Relaxed crystal structures

KIO3 (P1), relaxed in r2SCAN:
{"group": "P1", "cell": {"a": 7.725, "b": 7.706, "c": 7.683, "alpha": 108.88, "beta": 109.37, "gamma": 109.53}, "sites": [["K", "1a", 0.504, 0.504, 0.504], ["K", "1a", 0.5015, -0.0053, 0.0057], ["K", "1a", 0.0209, 0.5344, -0.0201], ["K", "1a", -0.0187, 0.0158, 0.5037], ["I", "1a", 0.0039, 0.0226, 0.007], ["I", "1a", 0.0016, 0.5237, 0.4912], ["I", "1a", 0.4945, 0.0112, 0.5167], ["I", "1a", 0.51, 0.5063, 0.0055], ["O", "1a", 0.9605, 0.1657, 0.2119], ["O", "1a", 0.2269, 1.0096, 0.1679], ["O", "1a", 0.1406, 0.2331, 0.9646], ["O", "1a", 0.9649, 0.7206, 0.6579], ["O", "1a", 0.2193, 0.5408, 0.6972], ["O", "1a", 0.1439, 0.6741, 0.3983], ["O", "1a", 0.4149, 0.1643, 0.6737], ["O", "1a", 0.6358, 0.9452, 0.7019], ["O", "1a", 0.7168, 0.224, 0.5471], ["O", "1a", 0.5197, 0.7247, 0.2012], ["O", "1a", 0.6441, 0.4245, 0.177], ["O", "1a", 0.7194, 0.655, 0.969]]}

KTeO2F (P1), relaxed in r2SCAN:
{"group": "P1", "cell": {"a": 7.627, "b": 8.192, "c": 7.778, "alpha": 109.32, "beta": 107.09, "gamma": 111.87}, "sites": [["K", "1a", 0.504, 0.504, 0.504], ["K", "1a", 0.4578, 0.9478, -0.0286], ["K", "1a", 0.0263, 0.5639, 0.9945], ["K", "1a", 0.9327, -0.0809, 0.4722], ["Te", "1a", -0.0087, 0.0162, 0.0297], ["Te", "1a", -0.0248, 0.4792, 0.4865], ["Te", "1a", 0.4825, -0.0093, 0.5227], ["Te", "1a", 0.4599, 0.4744, -0.0074], ["O", "1a", 0.8824, 0.0738, 0.2047], ["O", "1a", 0.2314, 0.0314, 0.1953], ["F", "1a", 0.1479, 0.3078, 1.0941], ["O", "1a", 0.9652, 0.6782, 0.673], ["O", "1a", 0.2242, 0.5142, 0.66], ["F", "1a", 0.1268, 0.6603, 0.386], ["O", "1a", 0.4012, 0.1088, 0.702], ["O", "1a", 0.647, 0.9229, 0.6744], ["F", "1a", 0.7438, 0.2559, 0.6109], ["O", "1a", 0.4664, 0.7028, 0.1462], ["O", "1a", 0.6539, 0.4783, 0.2016], ["F", "1a", 0.6823, 0.6101, 0.9176]]}

K5Tl(IO3)6 (P3), relaxed in r2SCAN:
{"group": "P3", "cell": {"a": 6.301, "c": 15.568}, "sites": [["Tl", "1a", 0, 0, 0], ["K", "1a", 0, 0, 0.5038], ["K", "1c", "2/3", "1/3", 0.3381], ["K", "1c", "2/3", "1/3", 0.8374], ["K", "1b", "1/3", "2/3", 0.6699], ["K", "1b", "1/3", "2/3", 0.1728], ["I", "1a", 0, 0, 0.2545], ["I", "1a", 0, 0, 0.7521], ["I", "1c", "2/3", "1/3", 0.5865], ["I", "1c", "2/3", "1/3", 0.0896], ["I", "1b", "1/3", "2/3", 0.9189], ["I", "1b", "1/3", "2/3", 0.4205], ["O", "3d", 0.0483, 0.464, 0.4751], ["O", "3d", 0.7129, 0.8025, 0.8065], ["O", "3d", 0.3835, 0.1288, 0.1447], ["O", "3d", 0.5199, 0.9561, 0.9737], ["O", "3d", 0.2027, 0.285, 0.3091], ["O", "3d", 0.8683, 0.6187, 0.641]]}

CsK5(IO3)6 (P1), no spin, relaxed in r2SCAN:
{"group": "P1", "cell": {"a": 10.975, "b": 10.978, "c": 6.402, "alpha": 106.72, "beta": 55.1, "gamma": 120.11}, "sites": [["Cs", "1a", 0, 0, 0], ["K", "1a", 0.3294, 0.6673, 0.0109], ["K", "1a", 0.6626, 0.3323, 0.0076], ["K", "1a", 0.4951, 0.0063, 0.5168], ["K", "1a", 0.8274, 0.6675, 0.5129], ["K", "1a", 0.1597, 0.3269, 0.5125], ["I", "1a", 0.738, 0.0016, 0.7627], ["I", "1a", 0.076, 0.6566, 0.7578], ["I", "1a", 0.4223, 0.3399, 0.761], ["I", "1a", 0.2465, -0.0026, 0.2666], ["I", "1a", 0.5696, 0.6627, 0.2682], ["I", "1a", 0.9133, 0.3395, 0.2604], ["O", "1a", 0.0316, 0.9649, 0.445], ["O", "1a", 0.3548, 0.6179, 0.409], ["O", "1a", 0.702, 0.3089, 0.4084], ["O", "1a", 0.2327, 0.8717, 0.4191], ["O", "1a", 0.5498, 0.5337, 0.4221], ["O", "1a", 0.8834, 0.2217, 0.4511], ["O", "1a", 0.3238, 0.1569, 0.4245], ["O", "1a", 0.621, 0.8163, 0.4583], ["O", "1a", 0.9892, 0.5063, 0.4041], ["O", "1a", 0.8412, 0.1349, 0.9222], ["O", "1a", 0.1728, 0.7803, 0.9344], ["O", "1a", 0.5382, 0.4749, 0.9019], ["O", "1a", 0.5565, 0.0313, 0.9138], ["O", "1a", 0.8882, 0.6787, 0.9249], ["O", "1a", 0.2354, 0.3651, 0.9418], ["O", "1a", 0.6538, 0.8467, 0.9338], ["O", "1a", 0.9965, 0.4919, 0.897], ["O", "1a", 0.3523, 0.1869, 0.9232]]}

K5Na(IO3)6 (P3), no spin, relaxed in r2SCAN:
{"group": "P3", "cell": {"a": 6.17, "c": 15.977}, "sites": [["Na", "1a", 0, 0, 0], ["K", "1a", 0, 0, 0.4763], ["K", "1c", "2/3", "1/3", 0.307], ["K", "1c", "2/3", "1/3", 0.8007], ["K", "1b", "1/3", "2/3", 0.6441], ["K", "1b", "1/3", "2/3", 0.1348], ["I", "1a", 0, 0, 0.217], ["I", "1a", 0, 0, 0.7218], ["I", "1c", "2/3", "1/3", 0.5525], ["I", "1c", "2/3", "1/3", 0.0462], ["I", "1b", "1/3", "2/3", 0.8971], ["I", "1b", "1/3", "2/3", 0.3846], ["O", "3d", 0.0408, 0.4627, 0.4374], ["O", "3d", 0.7056, 0.7929, 0.7732], ["O", "3d", 0.374, 0.1294, 0.0993], ["O", "3d", 0.5872, 0.9315, 0.9503], ["O", "3d", 0.2047, 0.2926, 0.2695], ["O", "3d", 0.8707, 0.6248, 0.6059]]}

K5Na(IO3)6 (P3), relaxed in r2SCAN:
{"group": "P3", "cell": {"a": 6.172, "c": 15.974}, "sites": [["Na", "1a", 0, 0, 0], ["K", "1a", 0, 0, 0.4763], ["K", "1c", "2/3", "1/3", 0.307], ["K", "1c", "2/3", "1/3", 0.8006], ["K", "1b", "1/3", "2/3", 0.6442], ["K", "1b", "1/3", "2/3", 0.135], ["I", "1a", 0, 0, 0.2171], ["I", "1a", 0, 0, 0.7221], ["I", "1c", "2/3", "1/3", 0.5527], ["I", "1c", "2/3", "1/3", 0.0464], ["I", "1b", "1/3", "2/3", 0.8973], ["I", "1b", "1/3", "2/3", 0.3847], ["O", "3d", 0.0409, 0.4627, 0.4376], ["O", "3d", 0.7057, 0.7929, 0.7735], ["O", "3d", 0.3742, 0.1293, 0.0994], ["O", "3d", 0.5871, 0.9315, 0.9505], ["O", "3d", 0.2048, 0.2924, 0.2696], ["O", "3d", 0.8707, 0.6247, 0.6061]]}

K5Na(IO3)6 (P1), relaxed in r2SCAN:
{"group": "P1", "cell": {"a": 10.747, "b": 10.756, "c": 6.36, "alpha": 106.47, "beta": 55.57, "gamma": 119.98}, "sites": [["Na", "1a", 0.977, 0, 0.068], ["K", "1a", 0.3325, 0.6649, -0.0052], ["K", "1a", 0.6648, 0.3369, 0.0054], ["K", "1a", 0.5004, -0.0062, 0.466], ["K", "1a", 0.8446, 0.6675, 0.478], ["K", "1a", 0.1777, 0.3425, 0.4779], ["I", "1a", 0.7627, -0.0029, 0.7471], ["I", "1a", 0.0895, 0.6784, 0.7414], ["I", "1a", 0.4024, 0.324, 0.743], ["I", "1a", 0.2565, 0.0022, 0.2154], ["I", "1a", 0.5949, 0.6716, 0.2301], ["I", "1a", 0.9177, 0.3265, 0.2396], ["O", "1a", 0.0383, 0.9594, 0.3585], ["O", "1a", 0.3777, 0.6388, 0.3956], ["O", "1a", 0.6969, 0.2837, 0.4153], ["O", "1a", 0.2346, 0.873, 0.3791], ["O", "1a", 0.5786, 0.5503, 0.4023], ["O", "1a", 0.9151, 0.2007, 0.3818], ["O", "1a", 0.3232, 0.167, 0.3811], ["O", "1a", 0.6753, 0.8417, 0.3729], ["O", "1a", 0.9888, 0.4881, 0.4079], ["O", "1a", 0.8794, 0.0992, 0.9093], ["O", "1a", 0.2193, 0.8005, 0.8749], ["O", "1a", 0.4988, 0.4342, 0.9314], ["O", "1a", 0.5924, 0.0499, 0.9372], ["O", "1a", 0.9247, 0.7375, 0.9082], ["O", "1a", 0.2372, 0.3792, 0.8801], ["O", "1a", 0.6589, 0.8207, 0.8791], ["O", "1a", 0.9852, 0.5191, 0.9249], ["O", "1a", 0.2845, 0.1528, 0.9003]]}

K5Na(IO3)6 (P1), relaxed in r2SCAN:
{"group": "P1", "cell": {"a": 23.16, "b": 7.641, "c": 7.688, "alpha": 109.31, "beta": 109.78, "gamma": 109.3}, "sites": [["Na", "1a", 0.011, 0.55, 0.968], ["Na", "1a", 0.3431, 0.5501, 0.9644], ["K", "1a", 0.6555, 0.4791, 0.9646], ["K", "1a", 0.1549, 0.5176, 0.4353], ["K", "1a", 0.4933, 0.5263, 0.4385], ["K", "1a", 0.824, 0.5146, 0.4449], ["K", "1a", 0.169, 1.0437, -0.0339], ["K", "1a", 0.503, 1.0433, -0.0358], ["K", "1a", 0.8332, 1.0338, -0.032], ["K", "1a", 0.3328, 0.0502, 0.4948], ["K", "1a", 0.6682, 0.0504, 0.4917], ["K", "1a", 0.9986, 0.0455, 0.4985], ["I", "1a", -0.0086, 0.0022, -0.0302], ["I", "1a", 0.3236, 0.0032, -0.0355], ["I", "1a", 0.6598, 0.0052, -0.0362], ["I", "1a", -0.0046, 0.5337, 0.4856], ["I", "1a", 0.3278, 0.5372, 0.4818], ["I", "1a", 0.6625, 0.5329, 0.4761], ["I", "1a", 0.1559, 0.019, 0.4498], ["I", "1a", 0.4891, 0.0187, 0.4423], ["I", "1a", 0.8252, 0.0185, 0.4599], ["I", "1a", 0.164, 0.5526, -0.0325], ["I", "1a", 0.4959, 0.5536, -0.0394], ["I", "1a", 0.8319, 0.5435, -0.0285], ["O", "1a", 0.3218, 0.1819, 0.1844], ["O", "1a", 0.6611, 0.1977, 0.183], ["O", "1a", 0.9894, 0.1793, 0.1907], ["O", "1a", 0.1164, 0.0796, 0.2468], ["O", "1a", 0.4485, 0.0817, 0.243], ["O", "1a", 0.7805, 0.0687, 0.2538], ["O", "1a", 0.0873, 0.3848, 0.9679], ["O", "1a", 0.4195, 0.3859, 0.9624], ["O", "1a", 0.7582, 0.3598, 0.9716], ["O", "1a", 0.3564, 0.8015, 0.6841], ["O", "1a", 0.684, 0.7883, 0.6758], ["O", "1a", 1.0225, 0.7969, 0.6861], ["O", "1a", 0.1193, 0.5873, 0.7485], ["O", "1a", 0.4509, 0.587, 0.7406], ["O", "1a", 0.7826, 0.5688, 0.7502], ["O", "1a", 0.0838, 0.7567, 0.3486], ["O", "1a", 0.4162, 0.7598, 0.3466], ["O", "1a", 0.7555, 0.7613, 0.3797], ["O", "1a", 0.1449, 0.1778, 0.6572], ["O", "1a", 0.483, 0.1852, 0.6591], ["O", "1a", 0.8177, 0.1857, 0.6719], ["O", "1a", 0.2483, 0.961, 0.7438], ["O", "1a", 0.5898, 0.9873, 0.7463], ["O", "1a", 0.9156, 0.9596, 0.7501], ["O", "1a", 0.2898, 0.3773, 0.5846], ["O", "1a", 0.6146, 0.355, 0.5471], ["O", "1a", 0.9576, 0.3732, 0.5881], ["O", "1a", 0.1926, 0.8063, 0.1869], ["O", "1a", 0.5246, 0.8063, 0.1815], ["O", "1a", 0.8568, 0.7928, 0.1898], ["O", "1a", 0.2473, 0.4879, 0.2748], ["O", "1a", 0.5882, 0.49, 0.2509], ["O", "1a", 0.9146, 0.4798, 0.2767], ["O", "1a", 0.2847, 0.755, 0.9651], ["O", "1a", 0.6106, 0.7609, 0.957], ["O", "1a", 0.9524, 0.7536, 0.9689]]}
